Relaxed structures: TiNb11

Hydrostatic pressure was applied to TiNb11. The atoms and the lattice relaxed at each pressure.

TiNb11 (Immm), at 2 GPa, relaxed in r2SCAN (VASP):
{"group": "Immm", "cell": {"a": 4.638, "b": 9.314, "c": 9.832}, "sites": [["Nb", "2d", 0, 0.5, 0], ["Nb", "4h", 0, 0.2572, 0.5], ["Nb", "4i", 0, 0, 0.3317], ["Nb", "4j", 0, 0.5, 0.3312], ["Nb", "8l", 0, 0.2511, 0.1669], ["Ti", "2a", 0, 0, 0]]}

TiNb11 (Immm), at 2 GPa, relaxed in PBEsol (Quantum ESPRESSO):
{"group": "Immm", "cell": {"a": 4.629, "b": 9.166, "c": 9.731}, "sites": [["Nb", "2d", 0, 0.5, 0], ["Nb", "4h", 0, 0.2559, 0.5], ["Nb", "4i", 0, 0, 0.3319], ["Nb", "4j", 0, 0.5, 0.3316], ["Nb", "8l", 0, 0.2509, 0.1671], ["Ti", "2a", 0, 0, 0]]}

TiNb11 (Immm), at 4 GPa, relaxed in r2SCAN (VASP):
{"group": "Immm", "cell": {"a": 4.627, "b": 9.268, "c": 9.795}, "sites": [["Nb", "2d", 0, 0.5, 0], ["Nb", "4h", 0, 0.2571, 0.5], ["Nb", "4i", 0, 0, 0.3317], ["Nb", "4j", 0, 0.5, 0.3314], ["Nb", "8l", 0, 0.2511, 0.1669], ["Ti", "2a", 0, 0, 0]]}

TiNb11 (Immm), at 4 GPa, relaxed in PBEsol (Quantum ESPRESSO):
{"group": "Immm", "cell": {"a": 4.616, "b": 9.129, "c": 9.694}, "sites": [["Nb", "2d", 0, 0.5, 0], ["Nb", "4h", 0, 0.2558, 0.5], ["Nb", "4i", 0, 0, 0.3319], ["Nb", "4j", 0, 0.5, 0.3317], ["Nb", "8l", 0, 0.2508, 0.167], ["Ti", "2a", 0, 0, 0]]}

TiNb11 (Immm), at 8 GPa, relaxed in r2SCAN (VASP):
{"group": "Immm", "cell": {"a": 4.609, "b": 9.177, "c": 9.725}, "sites": [["Nb", "2d", 0, 0.5, 0], ["Nb", "4h", 0, 0.2568, 0.5], ["Nb", "4i", 0, 0, 0.3317], ["Nb", "4j", 0, 0.5, 0.3317], ["Nb", "8l", 0, 0.251, 0.1669], ["Ti", "2a", 0, 0, 0]]}

TiNb11 (Immm), at 8 GPa, relaxed in PBEsol (Quantum ESPRESSO):
{"group": "Immm", "cell": {"a": 4.59, "b": 9.064, "c": 9.623}, "sites": [["Nb", "2d", 0, 0.5, 0], ["Nb", "4h", 0, 0.2555, 0.5], ["Nb", "4i", 0, 0, 0.3319], ["Nb", "4j", 0, 0.5, 0.3319], ["Nb", "8l", 0, 0.2506, 0.1669], ["Ti", "2a", 0, 0, 0]]}
